Relaxed structures from a DFT study of the Pd3Si-terminated Fe2P-type Pd2Si(0001) / 7.4 Cl atoms per nm² / Pd3Si2-terminated Fe2P-type Pd2Si(0001) junction

They can include metastable forms and reference structures, such as a clean host or a free molecule. Learned potentials proposed many of the starting structures, and made any amorphous part.

The stack (Cl8Pd130Si65), relaxed in r2SCAN under constraints:
203
Lattice="11.2092 0 0 -5.6046 9.7074 0 0 0 39" pbc="T T F"
Si 7.473 0 6.5
Pd 1.868 0.689 6.5
Pd 5.267 1.274 6.5
Pd 9.679 1.274 6.5
Si 1.868 3.236 6.5
Pd 7.473 3.925 6.5
Pd -0.338 4.509 6.5
Pd 4.074 4.509 6.5
Si -3.736 6.472 6.5
Pd 1.868 7.16 6.5
Pd -1.531 7.745 6.5
Pd 5.267 7.745 6.5
Si 0 0 8.251
Si 3.736 0 8.251
Pd 7.473 1.713 8.251
Pd 0.385 2.379 8.251
Pd 3.352 2.379 8.251
Si -1.868 3.236 8.251
Si 5.605 3.236 8.251
Pd 1.868 4.949 8.251
Pd -2.253 5.615 8.251
Pd 5.989 5.615 8.251
Si 0 6.472 8.251
Si 3.736 6.472 8.251
Pd -3.736 8.185 8.251
Pd 0.385 8.851 8.251
Pd 3.352 8.851 8.251
Si 7.473 0 10.001
Pd 1.868 0.689 10.001
Pd 5.267 1.274 10.001
Pd 9.679 1.274 10.001
Si 1.868 3.236 10.001
Pd 7.473 3.925 10.001
Pd -0.338 4.509 10.001
Pd 4.074 4.509 10.001
Si -3.736 6.472 10.001
Pd 1.868 7.16 10.001
Pd -1.531 7.745 10.001
Pd 5.267 7.745 10.001
Si 3.742 0 11.716
Pd 0.404 2.358 11.742
Pd 3.36 2.386 11.749
Si -1.861 3.251 11.723
Pd -2.228 5.666 11.732
Si 3.737 6.47 11.749
Pd -3.753 8.188 11.717
Pd 0.398 8.827 11.741
Pd 3.354 8.871 11.745
Si -0.002 0.002 11.756
Pd 7.437 1.722 11.768
Pd 1.855 4.93 11.751
Pd 5.989 5.601 11.792
Si 5.602 3.24 11.871
Si 0.013 6.466 11.913
Pd 1.942 0.688 13.494
Pd 5.185 1.16 13.532
Pd 9.648 1.337 13.461
Si 1.864 3.237 13.517
Pd 7.655 3.957 13.476
Pd -0.402 4.43 13.464
Pd 4.024 4.491 13.525
Si -3.665 6.515 13.5
Pd 1.965 7.119 13.455
Pd 5.293 7.774 13.471
Pd -1.59 7.896 13.475
Si 1.82 9.699 13.49
Pd 6.019 5.616 15.125
Pd 3.354 8.881 15.15
Si -0.004 0.027 15.157
Pd 7.454 1.762 15.202
Pd 0.389 2.361 15.21
Si 3.719 6.461 15.238
Si -1.872 3.292 15.329
Pd 1.795 4.96 15.314
Pd -2.154 5.698 15.308
Pd -3.757 8.221 15.281
Pd 0.406 8.696 15.262
Pd 3.329 2.378 15.356
Si -1.838 9.703 15.4
Si 5.58 3.24 15.473
Si 0.027 6.435 15.96
Si 7.477 0.04 16.911
Pd 5.339 1.163 16.903
Pd 9.659 1.264 16.927
Pd 7.46 4.04 16.905
Pd 4.154 4.67 16.876
Pd 5.196 7.705 16.886
Pd -0.315 4.284 17.039
Si 7.381 6.444 16.992
Pd 2.107 7.234 17.003
Pd -1.629 7.861 17.023
Pd 1.647 0.804 17.097
Si 1.902 3.252 17.115
Si 5.408 9.605 18.358
Pd -3.898 8.119 18.64
Pd 3.055 9.177 18.846
Cl 2.916 3.748 18.977
Cl 7.331 3.338 19.4
Cl -0.457 3.969 19.534
Cl 5.596 0.708 19.623
Cl -1.854 7.008 19.62
Cl 1.821 7.049 19.559
Cl 2.495 0.55 19.789
Cl 5.506 6.202 19.766
Pd 10.251 1.588 19.935
Si 7.673 1.276 20.065
Pd 5.217 8.676 20.629
Pd 8.742 0.269 21.992
Pd 0.263 3.443 21.963
Pd 1.827 6.138 22.02
Si -0.065 0.985 22.087
Pd -2.169 6.625 22.094
Pd -3.664 9.249 22.103
Pd 5.845 0.204 22.208
Pd 7.444 2.821 22.171
Pd 5.945 6.612 22.222
Pd 3.4 3.383 22.273
Si 3.721 7.62 22.388
Si -0.008 7.557 22.513
Si -1.872 4.279 22.577
Si 5.54 4.325 22.712
Si 3.621 1.074 22.775
Si 1.763 4.329 23.728
Pd 1.555 1.786 23.81
Si -3.746 7.558 23.798
Pd 5.252 8.948 23.818
Si 7.46 1.053 23.873
Pd 9.735 2.195 23.857
Pd 7.498 5.029 23.934
Pd -0.325 5.577 23.896
Pd 3.897 5.687 23.89
Pd 1.905 8.255 23.902
Pd 5.294 2.311 23.994
Pd -1.557 8.739 23.965
Pd 3.268 3.446 25.586
Pd 5.938 6.722 25.604
Pd -3.774 9.266 25.642
Pd 5.968 0.197 25.695
Pd 8.922 0.206 25.681
Si -0.039 1.089 25.747
Pd 7.486 2.789 25.65
Pd 0.342 3.488 25.669
Si 5.552 4.316 25.691
Pd 1.804 6.013 25.685
Pd -2.3 6.687 25.694
Si 3.696 1.079 25.757
Si -1.892 4.315 25.781
Si -0.036 7.536 25.802
Si 3.682 7.537 25.76
Si 7.438 1.089 27.422
Pd 1.831 1.77 27.42
Pd 9.649 2.337 27.434
Pd 5.232 2.38 27.406
Si 1.844 4.301 27.412
Pd 7.385 5.006 27.419
Pd 4.049 5.558 27.404
Si -3.8 7.551 27.409
Pd -1.588 8.829 27.439
Pd 5.237 8.824 27.426
Pd -0.376 5.585 27.457
Pd 1.845 8.238 27.451
Pd 5.949 0.222 29.18
Pd 8.916 0.222 29.18
Si -0.041 1.078 29.18
Si 3.696 1.078 29.18
Pd 7.432 2.791 29.18
Pd 0.344 3.458 29.18
Pd 3.311 3.458 29.18
Si -1.909 4.314 29.18
Si 5.564 4.314 29.18
Pd 1.828 6.027 29.18
Pd -2.293 6.694 29.18
Pd 5.949 6.694 29.18
Si -0.041 7.55 29.18
Si 3.696 7.55 29.18
Pd -3.777 9.263 29.18
Si 7.432 1.078 30.931
Pd 1.828 1.767 30.931
Pd 5.226 2.352 30.931
Pd 9.638 2.352 30.931
Si 1.828 4.314 30.931
Pd 7.432 5.003 30.931
Pd -0.378 5.588 30.931
Pd 4.033 5.588 30.931
Si -3.777 7.55 30.931
Pd 1.828 8.239 30.931
Pd -1.571 8.824 30.931
Pd 5.226 8.824 30.931
Pd 5.949 0.222 32.681
Pd 8.916 0.222 32.681
Si -0.041 1.078 32.681
Si 3.696 1.078 32.681
Pd 7.432 2.791 32.681
Pd 0.344 3.458 32.681
Pd 3.311 3.458 32.681
Si -1.909 4.314 32.681
Si 5.564 4.314 32.681
Pd 1.828 6.027 32.681
Pd -2.293 6.694 32.681
Pd 5.949 6.694 32.681
Si -0.041 7.55 32.681
Si 3.696 7.55 32.681
Pd -3.777 9.263 32.681

One of the parted halves (Cl5Pd61Si30), relaxed in r2SCAN with the first 39 atoms held:
96
Lattice="11.2092 0 0 -5.6046 9.7074 0 0 0 39" pbc="T T F"
Si 7.473 0 6.5
Pd 1.868 0.689 6.5
Pd 5.267 1.274 6.5
Pd 9.679 1.274 6.5
Si 1.868 3.236 6.5
Pd 7.473 3.925 6.5
Pd -0.338 4.509 6.5
Pd 4.074 4.509 6.5
Si -3.736 6.472 6.5
Pd 1.868 7.16 6.5
Pd -1.531 7.745 6.5
Pd 5.267 7.745 6.5
Si 0 0 8.251
Si 3.736 0 8.251
Pd 7.473 1.713 8.251
Pd 0.385 2.379 8.251
Pd 3.352 2.379 8.251
Si -1.868 3.236 8.251
Si 5.605 3.236 8.251
Pd 1.868 4.949 8.251
Pd -2.253 5.615 8.251
Pd 5.989 5.615 8.251
Si 0 6.472 8.251
Si 3.736 6.472 8.251
Pd -3.736 8.185 8.251
Pd 0.385 8.851 8.251
Pd 3.352 8.851 8.251
Si 7.473 0 10.001
Pd 1.868 0.689 10.001
Pd 5.267 1.274 10.001
Pd 9.679 1.274 10.001
Si 1.868 3.236 10.001
Pd 7.473 3.925 10.001
Pd -0.338 4.509 10.001
Pd 4.074 4.509 10.001
Si -3.736 6.472 10.001
Pd 1.868 7.16 10.001
Pd -1.531 7.745 10.001
Pd 5.267 7.745 10.001
Pd 7.494 1.719 11.736
Pd 0.396 2.373 11.743
Si -1.859 3.23 11.742
Si 5.598 3.237 11.749
Pd 5.985 5.618 11.705
Si 3.733 6.468 11.746
Pd 3.36 8.871 11.741
Si 3.734 0.002 11.763
Si 11.203 0.002 11.751
Pd 3.344 2.369 11.752
Pd 1.861 4.944 11.757
Pd -2.267 5.591 11.78
Si 0.004 6.476 11.782
Pd -3.772 8.181 11.764
Pd 0.401 8.87 11.793
Pd -1.568 7.766 13.398
Si 7.536 0.059 13.503
Pd 1.852 0.707 13.516
Pd 9.702 1.297 13.512
Pd 5.334 1.431 13.52
Si 1.896 3.237 13.51
Pd 7.334 3.905 13.523
Pd -0.326 4.443 13.501
Pd 4.115 4.515 13.454
Si 7.372 6.425 13.49
Pd 2.005 7.152 13.501
Pd 5.187 7.667 13.52
Si 3.729 0.046 15.114
Pd -2.217 5.681 15.133
Si 0.051 6.454 15.068
Pd 0.347 8.835 15.065
Pd -3.706 8.152 15.198
Pd 0.35 2.347 15.295
Pd 3.387 2.486 15.292
Si -1.843 3.278 15.326
Pd 1.972 4.93 15.274
Pd 5.892 5.599 15.337
Pd 3.354 8.959 15.316
Si -5.567 9.697 15.328
Pd 7.567 1.685 15.352
Si 3.72 6.581 15.416
Si 5.692 3.201 15.473
Pd 1.898 0.717 16.837
Pd 5.295 1.141 16.819
Pd 7.605 4.054 16.807
Pd -0.302 4.527 16.822
Pd 1.777 7.258 16.813
Pd -1.543 7.726 16.882
Pd 5.301 7.847 16.888
Si 1.81 3.22 17.036
Si -3.703 6.472 17.021
Si 1.832 9.688 17.07
Cl 3.703 0.044 18.48
Cl 0.052 6.425 18.48
Cl 2.54 3.626 18.925
Cl 8.121 0.373 18.991
Cl 6.76 6.978 18.972

One of the parted halves (Cl3Pd65Si33), relaxed in r2SCAN with the first 42 atoms held:
101
Lattice="11.2092 0 0 -5.6046 9.7074 0 0 0 39" pbc="T T F"
Si 5.454 0.739 28.249
Si 9.19 0.739 28.249
Pd 1.717 2.452 28.249
Pd 5.838 3.118 28.249
Pd 8.805 3.118 28.249
Si -0.151 3.975 28.249
Si 3.586 3.975 28.249
Pd 7.322 5.688 28.249
Pd 0.234 6.354 28.249
Pd 3.201 6.354 28.249
Si -2.019 7.211 28.249
Si 5.454 7.211 28.249
Pd 1.717 8.924 28.249
Pd -5.371 9.59 28.249
Pd -2.404 9.59 28.249
Si 1.717 0.739 30
Pd 7.322 1.428 30
Pd -0.488 2.013 30
Pd 3.923 2.013 30
Si 7.322 3.975 30
Pd 1.717 4.664 30
Pd -1.681 5.248 30
Pd 5.116 5.248 30
Si 1.717 7.211 30
Pd -3.887 7.9 30
Pd -0.488 8.484 30
Pd 3.923 8.484 30
Si 5.454 0.739 31.75
Si 9.19 0.739 31.75
Pd 1.717 2.452 31.75
Pd 5.838 3.118 31.75
Pd 8.805 3.118 31.75
Si -0.151 3.975 31.75
Si 3.586 3.975 31.75
Pd 7.322 5.688 31.75
Pd 0.234 6.354 31.75
Pd 3.201 6.354 31.75
Si -2.019 7.211 31.75
Si 5.454 7.211 31.75
Pd 1.717 8.924 31.75
Pd -5.371 9.59 31.75
Pd -2.404 9.59 31.75
Cl 1.669 0.584 19.105
Cl 7.504 3.646 19.087
Cl 1.913 7.386 19.337
Pd -1.814 5.184 19.774
Pd -3.926 7.904 19.857
Pd 1.708 2.572 21.105
Pd 0.239 6.381 21.111
Pd 8.822 2.95 21.248
Pd 5.746 3.055 21.178
Si -0.212 4.046 21.232
Pd 3.324 6.285 21.159
Si -2.04 7.159 21.161
Pd -2.285 9.624 21.222
Pd 1.725 9.044 21.297
Pd -5.478 9.627 21.336
Pd 7.265 5.661 21.373
Si 5.52 7.211 21.403
Si 3.57 3.981 21.48
Si 5.449 0.721 21.609
Si 9.2 0.721 21.803
Si 1.749 0.816 22.901
Si 7.295 3.916 22.942
Pd 1.63 4.66 22.916
Si 1.7 7.155 22.898
Pd -0.585 8.333 22.947
Pd 3.888 2.071 22.974
Pd -0.391 2.194 22.964
Pd -1.607 5.21 22.97
Pd 5.071 5.224 22.999
Pd -3.778 7.942 23.008
Pd 3.949 8.339 22.993
Pd 7.249 1.443 23.056
Pd 8.8 3.105 24.739
Pd 7.329 5.67 24.691
Pd 3.171 6.326 24.743
Pd 1.708 8.894 24.706
Pd -5.371 9.625 24.68
Pd -2.389 9.636 24.736
Pd 1.734 2.464 24.762
Pd 5.826 3.124 24.777
Si -0.151 3.983 24.824
Pd 0.251 6.352 24.752
Si -2.021 7.218 24.782
Si 5.469 7.213 24.766
Si 5.459 0.729 24.861
Si 9.187 0.721 24.855
Si 3.582 3.98 24.856
Si 1.707 0.728 26.487
Pd 7.326 1.421 26.504
Pd -0.487 2.009 26.501
Pd 3.919 2.011 26.529
Si 7.33 3.993 26.492
Pd 1.703 4.667 26.522
Pd -1.693 5.26 26.488
Pd 5.137 5.287 26.499
Si 1.72 7.213 26.495
Pd -3.889 7.903 26.464
Pd -0.496 8.471 26.498
Pd 3.937 8.467 26.481

One of the parted halves (Cl4Pd61Si30), relaxed in r2SCAN with the first 39 atoms held:
95
Lattice="11.2092 0 0 -5.6046 9.7074 0 0 0 39" pbc="T T F"
Si 7.473 0 6.5
Pd 1.868 0.689 6.5
Pd 5.267 1.274 6.5
Pd 9.679 1.274 6.5
Si 1.868 3.236 6.5
Pd 7.473 3.925 6.5
Pd -0.338 4.509 6.5
Pd 4.074 4.509 6.5
Si -3.736 6.472 6.5
Pd 1.868 7.16 6.5
Pd -1.531 7.745 6.5
Pd 5.267 7.745 6.5
Si 0 0 8.251
Si 3.736 0 8.251
Pd 7.473 1.713 8.251
Pd 0.385 2.379 8.251
Pd 3.352 2.379 8.251
Si -1.868 3.236 8.251
Si 5.605 3.236 8.251
Pd 1.868 4.949 8.251
Pd -2.253 5.615 8.251
Pd 5.989 5.615 8.251
Si 0 6.472 8.251
Si 3.736 6.472 8.251
Pd -3.736 8.185 8.251
Pd 0.385 8.851 8.251
Pd 3.352 8.851 8.251
Si 7.473 0 10.001
Pd 1.868 0.689 10.001
Pd 5.267 1.274 10.001
Pd 9.679 1.274 10.001
Si 1.868 3.236 10.001
Pd 7.473 3.925 10.001
Pd -0.338 4.509 10.001
Pd 4.074 4.509 10.001
Si -3.736 6.472 10.001
Pd 1.868 7.16 10.001
Pd -1.531 7.745 10.001
Pd 5.267 7.745 10.001
Pd 7.506 1.716 11.736
Pd 3.341 2.366 11.731
Si 5.602 3.229 11.72
Pd 5.972 5.625 11.703
Pd 3.355 8.863 11.739
Si -0.003 0.007 11.756
Si 3.737 0.003 11.802
Pd 0.399 2.377 11.75
Si -1.854 3.235 11.766
Pd 1.88 4.942 11.768
Pd -2.27 5.594 11.788
Si 0.004 6.472 11.788
Si 3.73 6.47 11.768
Pd -3.771 8.186 11.758
Pd 0.4 8.866 11.78
Pd -1.564 7.785 13.408
Si 7.521 0.05 13.5
Pd 1.885 0.706 13.518
Pd 9.726 1.256 13.5
Pd 5.323 1.418 13.489
Si 1.918 3.218 13.521
Pd 7.288 3.9 13.505
Pd 4.157 4.433 13.466
Pd -0.298 4.473 13.486
Si 7.359 6.442 13.484
Pd 1.969 7.161 13.504
Pd 5.19 7.693 13.518
Pd -2.245 5.651 15.085
Si 0.049 6.461 15.071
Pd 0.352 8.853 15.102
Pd -3.72 8.145 15.209
Pd 7.599 1.695 15.321
Pd 0.321 2.379 15.291
Pd 3.384 2.471 15.339
Si -1.848 3.297 15.308
Pd 1.989 4.935 15.269
Pd 5.879 5.607 15.333
Pd 3.348 8.953 15.326
Si -5.573 9.699 15.325
Si 3.714 0.022 15.408
Si 5.681 3.203 15.428
Si 3.719 6.59 15.45
Pd 1.859 0.72 16.81
Pd 5.343 1.181 16.8
Pd 7.586 4.049 16.789
Pd -0.305 4.599 16.8
Pd 1.77 7.243 16.828
Pd -1.545 7.701 16.84
Pd 5.312 7.852 16.901
Si 1.809 3.223 17.033
Si -3.705 6.483 17.022
Si 1.832 9.69 17.066
Cl -0.025 6.498 18.524
Cl 8.083 0.362 19.008
Cl 2.422 3.561 18.986
Cl 6.847 6.899 19.024

One of the parted halves (Cl4Pd65Si33), relaxed in r2SCAN with the first 42 atoms held:
102
Lattice="11.2092 0 0 -5.6046 9.7074 0 0 0 39" pbc="T T F"
Si 5.454 0.739 28.249
Si 9.19 0.739 28.249
Pd 1.717 2.452 28.249
Pd 5.838 3.118 28.249
Pd 8.805 3.118 28.249
Si -0.151 3.975 28.249
Si 3.586 3.975 28.249
Pd 7.322 5.688 28.249
Pd 0.234 6.354 28.249
Pd 3.201 6.354 28.249
Si -2.019 7.211 28.249
Si 5.454 7.211 28.249
Pd 1.717 8.924 28.249
Pd -5.371 9.59 28.249
Pd -2.404 9.59 28.249
Si 1.717 0.739 30
Pd 7.322 1.428 30
Pd -0.488 2.013 30
Pd 3.923 2.013 30
Si 7.322 3.975 30
Pd 1.717 4.664 30
Pd -1.681 5.248 30
Pd 5.116 5.248 30
Si 1.717 7.211 30
Pd -3.887 7.9 30
Pd -0.488 8.484 30
Pd 3.923 8.484 30
Si 5.454 0.739 31.75
Si 9.19 0.739 31.75
Pd 1.717 2.452 31.75
Pd 5.838 3.118 31.75
Pd 8.805 3.118 31.75
Si -0.151 3.975 31.75
Si 3.586 3.975 31.75
Pd 7.322 5.688 31.75
Pd 0.234 6.354 31.75
Pd 3.201 6.354 31.75
Si -2.019 7.211 31.75
Si 5.454 7.211 31.75
Pd 1.717 8.924 31.75
Pd -5.371 9.59 31.75
Pd -2.404 9.59 31.75
Cl -2.61 6.782 18.015
Cl 1.616 0.802 19.237
Cl 7.322 3.276 19.23
Cl 1.893 7.388 19.355
Pd -1.77 5.238 19.734
Pd -3.895 7.822 19.802
Pd 1.704 2.589 21.115
Pd 0.25 6.408 21.143
Pd 5.713 3.043 21.189
Pd 8.842 3 21.218
Si -0.213 4.066 21.238
Pd 3.317 6.285 21.169
Pd -2.297 9.605 21.238
Pd 7.253 5.609 21.338
Si -2.058 7.147 21.266
Pd 1.734 9.045 21.304
Pd -5.443 9.601 21.256
Si 5.525 7.203 21.373
Si 3.564 3.986 21.523
Si 5.446 0.714 21.644
Si 9.22 0.726 21.737
Si 1.734 0.795 22.906
Pd 1.609 4.649 22.928
Pd -1.639 5.264 22.946
Si 1.718 7.159 22.906
Pd 7.294 1.463 23.04
Pd -0.403 2.143 22.956
Pd 3.881 2.056 22.994
Si 7.291 3.933 22.954
Pd 5.084 5.252 23.007
Pd -3.824 7.922 22.976
Pd -0.567 8.363 22.972
Pd 3.978 8.352 22.975
Pd 8.813 3.125 24.728
Pd 7.33 5.675 24.714
Pd 3.169 6.33 24.737
Pd 0.246 6.354 24.749
Pd 1.718 8.901 24.691
Pd -5.366 9.617 24.691
Pd -2.404 9.616 24.736
Si 5.455 0.724 24.837
Si 9.196 0.732 24.831
Pd 1.729 2.46 24.763
Pd 5.828 3.121 24.767
Si -0.145 3.983 24.828
Si -2.026 7.215 24.806
Si 5.463 7.212 24.783
Si 3.581 3.979 24.868
Si 1.708 0.73 26.491
Pd 7.333 1.42 26.49
Pd -0.492 2.005 26.498
Pd 3.925 2.001 26.521
Si 7.331 3.983 26.493
Pd 1.703 4.671 26.52
Pd -1.687 5.253 26.497
Pd 5.132 5.277 26.499
Si 1.719 7.221 26.492
Pd -3.896 7.904 26.481
Pd -0.485 8.483 26.497
Pd 3.931 8.474 26.48

One of the parted halves (Cl5Pd62Si30), relaxed in r2SCAN with the first 39 atoms held:
97
Lattice="11.2092 0 0 -5.6046 9.7074 0 0 0 39" pbc="T T F"
Si 7.473 0 6.5
Pd 1.868 0.689 6.5
Pd 5.267 1.274 6.5
Pd 9.679 1.274 6.5
Si 1.868 3.236 6.5
Pd 7.473 3.925 6.5
Pd -0.338 4.509 6.5
Pd 4.074 4.509 6.5
Si -3.736 6.472 6.5
Pd 1.868 7.16 6.5
Pd -1.531 7.745 6.5
Pd 5.267 7.745 6.5
Si 0 0 8.251
Si 3.736 0 8.251
Pd 7.473 1.713 8.251
Pd 0.385 2.379 8.251
Pd 3.352 2.379 8.251
Si -1.868 3.236 8.251
Si 5.605 3.236 8.251
Pd 1.868 4.949 8.251
Pd -2.253 5.615 8.251
Pd 5.989 5.615 8.251
Si 0 6.472 8.251
Si 3.736 6.472 8.251
Pd -3.736 8.185 8.251
Pd 0.385 8.851 8.251
Pd 3.352 8.851 8.251
Si 7.473 0 10.001
Pd 1.868 0.689 10.001
Pd 5.267 1.274 10.001
Pd 9.679 1.274 10.001
Si 1.868 3.236 10.001
Pd 7.473 3.925 10.001
Pd -0.338 4.509 10.001
Pd 4.074 4.509 10.001
Si -3.736 6.472 10.001
Pd 1.868 7.16 10.001
Pd -1.531 7.745 10.001
Pd 5.267 7.745 10.001
Si 0.002 0.006 11.731
Pd 3.353 2.395 11.732
Si -1.859 3.232 11.719
Si 5.596 3.231 11.747
Pd 1.882 4.943 11.741
Pd 5.982 5.609 11.713
Pd 0.41 8.87 11.747
Pd 7.482 1.723 11.76
Pd 0.391 2.386 11.778
Pd -2.278 5.578 11.772
Si 0.002 6.478 11.75
Si 3.729 6.467 11.76
Pd -3.773 8.175 11.788
Pd 3.362 8.855 11.759
Si -1.861 9.704 11.775
Pd -1.5 7.73 13.384
Si 7.487 0.012 13.519
Pd 1.969 0.722 13.475
Pd 5.274 1.314 13.495
Pd 9.661 1.265 13.487
Si 1.935 3.276 13.513
Pd 4.125 4.518 13.508
Pd -0.269 4.583 13.5
Si 7.389 6.401 13.489
Pd 1.888 7.142 13.488
Pd 7.301 3.909 13.574
Pd 5.15 7.6 13.562
Si -1.861 3.317 15.044
Si -5.573 9.652 15.031
Pd 0.339 2.32 15.15
Pd -3.705 8.163 15.099
Pd 0.357 8.825 15.143
Pd -2.231 5.707 15.194
Si 0.09 6.426 15.244
Si 3.727 0.093 15.254
Pd 7.591 1.701 15.336
Pd 3.376 2.479 15.32
Pd 1.976 4.92 15.333
Pd 5.927 5.586 15.387
Pd 3.366 8.938 15.352
Si 5.672 3.201 15.478
Si 3.724 6.552 15.551
Pd 1.866 0.714 16.815
Pd 5.322 1.169 16.802
Pd -0.314 4.406 16.782
Pd 7.585 3.98 16.91
Pd 1.765 7.24 16.887
Pd 5.405 7.804 16.931
Pd -1.651 8.05 16.91
Si 1.814 3.166 17.028
Si -3.765 6.568 17.002
Si 1.823 9.677 17.081
Pd -2.124 5.815 18.345
Cl -5.213 9.544 18.538
Cl -1.907 3.416 18.639
Cl -0.251 7.348 18.825
Cl 2.404 3.547 18.974
Cl 7.898 0.276 19.067

One of the parted halves (Cl5Pd61Si30), relaxed in r2SCAN with the first 39 atoms held:
96
Lattice="11.2092 0 0 -5.6046 9.7074 0 0 0 39" pbc="T T F"
Si 7.473 0 6.5
Pd 1.868 0.689 6.5
Pd 5.267 1.274 6.5
Pd 9.679 1.274 6.5
Si 1.868 3.236 6.5
Pd 7.473 3.925 6.5
Pd -0.338 4.509 6.5
Pd 4.074 4.509 6.5
Si -3.736 6.472 6.5
Pd 1.868 7.16 6.5
Pd -1.531 7.745 6.5
Pd 5.267 7.745 6.5
Si 0 0 8.251
Si 3.736 0 8.251
Pd 7.473 1.713 8.251
Pd 0.385 2.379 8.251
Pd 3.352 2.379 8.251
Si -1.868 3.236 8.251
Si 5.605 3.236 8.251
Pd 1.868 4.949 8.251
Pd -2.253 5.615 8.251
Pd 5.989 5.615 8.251
Si 0 6.472 8.251
Si 3.736 6.472 8.251
Pd -3.736 8.185 8.251
Pd 0.385 8.851 8.251
Pd 3.352 8.851 8.251
Si 7.473 0 10.001
Pd 1.868 0.689 10.001
Pd 5.267 1.274 10.001
Pd 9.679 1.274 10.001
Si 1.868 3.236 10.001
Pd 7.473 3.925 10.001
Pd -0.338 4.509 10.001
Pd 4.074 4.509 10.001
Si -3.736 6.472 10.001
Pd 1.868 7.16 10.001
Pd -1.531 7.745 10.001
Pd 5.267 7.745 10.001
Pd 7.504 1.717 11.747
Si -1.846 3.236 11.736
Pd 1.845 4.94 11.728
Pd 5.983 5.593 11.713
Si 3.719 6.469 11.715
Pd 3.354 8.858 11.742
Si 3.733 0.017 11.76
Si 11.205 -0.001 11.757
Pd 0.401 2.374 11.756
Pd 3.363 2.406 11.772
Si 5.61 3.228 11.775
Pd -2.268 5.599 11.775
Si -0.004 6.486 11.813
Pd -3.773 8.181 11.766
Pd 0.399 8.875 11.768
Pd -1.554 7.789 13.4
Si 7.512 0.025 13.501
Pd 1.918 0.72 13.497
Pd 9.721 1.244 13.492
Pd 5.335 1.375 13.516
Si 1.894 3.275 13.518
Pd 7.391 3.898 13.53
Pd -0.317 4.484 13.499
Pd 4.017 4.68 13.497
Si 7.381 6.423 13.478
Pd 1.928 7.133 13.481
Pd 5.165 7.617 13.508
Si 3.748 0.055 15.105
Pd -2.236 5.671 15.137
Pd 0.366 8.827 15.13
Si -1.854 3.283 15.152
Pd -3.729 8.152 15.158
Pd 0.347 2.324 15.261
Pd 3.425 2.516 15.27
Pd 1.894 4.908 15.338
Pd 5.936 5.558 15.332
Pd 3.366 8.953 15.279
Si -5.564 9.676 15.288
Pd 7.592 1.689 15.356
Si 0.028 6.452 15.426
Si 3.711 6.527 15.384
Si 5.732 3.192 15.51
Pd 1.948 0.703 16.785
Pd 5.302 1.161 16.827
Pd 1.854 7.264 16.812
Pd -1.576 7.722 16.847
Pd 5.276 7.819 16.85
Pd 7.612 4.059 16.907
Pd -0.342 4.47 16.881
Si 1.82 3.186 17.029
Si -3.738 6.508 17.032
Si 1.842 9.681 17.071
Cl -1.892 9.672 18.497
Cl -1.898 3.886 18.654
Cl 2.459 3.63 18.944
Cl 8.066 0.248 19.028
Cl 6.687 6.956 18.974

One of the parted halves (Cl3Pd65Si33), relaxed in r2SCAN with the first 42 atoms held:
101
Lattice="11.2092 0 0 -5.6046 9.7074 0 0 0 39" pbc="T T F"
Si 5.454 0.739 28.249
Si 9.19 0.739 28.249
Pd 1.717 2.452 28.249
Pd 5.838 3.118 28.249
Pd 8.805 3.118 28.249
Si -0.151 3.975 28.249
Si 3.586 3.975 28.249
Pd 7.322 5.688 28.249
Pd 0.234 6.354 28.249
Pd 3.201 6.354 28.249
Si -2.019 7.211 28.249
Si 5.454 7.211 28.249
Pd 1.717 8.924 28.249
Pd -5.371 9.59 28.249
Pd -2.404 9.59 28.249
Si 1.717 0.739 30
Pd 7.322 1.428 30
Pd -0.488 2.013 30
Pd 3.923 2.013 30
Si 7.322 3.975 30
Pd 1.717 4.664 30
Pd -1.681 5.248 30
Pd 5.116 5.248 30
Si 1.717 7.211 30
Pd -3.887 7.9 30
Pd -0.488 8.484 30
Pd 3.923 8.484 30
Si 5.454 0.739 31.75
Si 9.19 0.739 31.75
Pd 1.717 2.452 31.75
Pd 5.838 3.118 31.75
Pd 8.805 3.118 31.75
Si -0.151 3.975 31.75
Si 3.586 3.975 31.75
Pd 7.322 5.688 31.75
Pd 0.234 6.354 31.75
Pd 3.201 6.354 31.75
Si -2.019 7.211 31.75
Si 5.454 7.211 31.75
Pd 1.717 8.924 31.75
Pd -5.371 9.59 31.75
Pd -2.404 9.59 31.75
Cl 1.678 0.58 19.099
Cl 7.5 3.641 19.086
Cl 1.911 7.386 19.333
Pd -1.817 5.181 19.77
Pd -3.928 7.901 19.852
Pd 1.705 2.568 21.101
Pd 0.239 6.379 21.104
Pd 8.82 2.947 21.246
Pd 5.744 3.053 21.175
Si -0.214 4.043 21.228
Pd 3.323 6.282 21.154
Si -2.041 7.157 21.157
Pd -2.289 9.62 21.22
Pd 1.723 9.042 21.293
Pd -5.479 9.626 21.331
Pd 7.266 5.661 21.373
Si 5.518 7.209 21.397
Si 3.568 3.979 21.476
Si 5.445 0.719 21.607
Si 9.199 0.718 21.801
Si 1.746 0.815 22.898
Si 7.293 3.914 22.94
Pd 1.628 4.658 22.911
Si 1.699 7.153 22.894
Pd -0.588 8.329 22.943
Pd 3.886 2.07 22.97
Pd -0.393 2.192 22.961
Pd -1.607 5.207 22.968
Pd 5.07 5.223 22.996
Pd -3.785 7.942 23.008
Pd 3.948 8.337 22.989
Pd 7.247 1.441 23.054
Pd 8.798 3.103 24.737
Pd 7.328 5.669 24.689
Pd 3.17 6.325 24.74
Pd 0.25 6.351 24.75
Pd 1.707 8.892 24.703
Pd -5.374 9.625 24.68
Pd -2.389 9.635 24.733
Pd 1.734 2.464 24.759
Pd 5.825 3.123 24.775
Si -0.153 3.982 24.822
Si -2.022 7.217 24.78
Si 5.468 7.213 24.762
Si 5.458 0.728 24.86
Si 9.185 0.72 24.855
Si 3.582 3.979 24.854
Si 1.707 0.728 26.485
Pd 7.323 1.42 26.503
Pd -0.487 2.01 26.501
Pd 3.918 2.011 26.528
Si 7.329 3.993 26.491
Pd 1.703 4.666 26.521
Pd -1.693 5.258 26.486
Pd 5.136 5.286 26.497
Si 1.719 7.212 26.494
Pd -3.889 7.903 26.463
Pd -0.497 8.47 26.497
Pd 3.937 8.465 26.48
